Relaxed crystal structures

VO2 (Amm2), relaxed in r2SCAN+U:
{"group": "Amm2", "cell": {"a": 2.982, "b": 6.267, "c": 6.333}, "sites": [["V", "2a", 0, 0, 0], ["V", "2b", 0.5, 0, 0.4975], ["O", "2a", 0, 0, 0.2803], ["O", "2a", 0, 0, 0.6837], ["O", "4e", 0.5, 0.2017, 0.9792]]}

VO2 (C2/m), relaxed in r2SCAN+U:
{"group": "C2/m", "cell": {"a": 4.77, "b": 8.358, "c": 4.342, "beta": 91.8}, "sites": [["V", "2a", 0, 0, 0], ["V", "4h", 0, 0.325, 0.5], ["O", "4i", 0.322, 0, 0.2639], ["O", "8j", 0.1671, 0.1677, 0.7459]]}

VO2 (Cm), relaxed in r2SCAN+U:
{"group": "Cm", "cell": {"a": 4.706, "b": 14.217, "c": 4.377, "beta": 91.08}, "sites": [["V", "2a", 0.01, 0, 0.495], ["V", "4b", 0.4967, 0.1037, 1.0036], ["V", "4b", -0.0226, 0.2031, 0.5129], ["O", "2a", 0.2994, 0, 0.2342], ["O", "2a", 0.6635, 0, 0.7972], ["O", "4b", 0.8063, 0.1007, 0.286], ["O", "4b", 0.1678, 0.1028, 0.7395], ["O", "4b", 0.331, 0.2047, 0.2725], ["O", "4b", 0.6581, 0.2003, 0.7646]]}

VO2 (P21), relaxed in r2SCAN+U:
{"group": "P2_1", "cell": {"a": 4.405, "b": 4.809, "c": 8.295, "beta": 89.4}, "sites": [["V", "2a", 0.2585, 0.5151, 0.9401], ["V", "2a", 0.2303, 0.0179, 0.7367], ["V", "2a", 0.7352, 0.515, 0.5953], ["O", "2a", 0.015, 0.8308, 0.9154], ["O", "2a", 0.4867, 0.1597, 0.9179], ["O", "2a", 0.0144, 0.3262, 0.7585], ["O", "2a", 0.4876, 0.6674, 0.7514], ["O", "2a", 0.0188, 0.8374, 0.5764], ["O", "2a", 0.4878, 0.1755, 0.579]]}
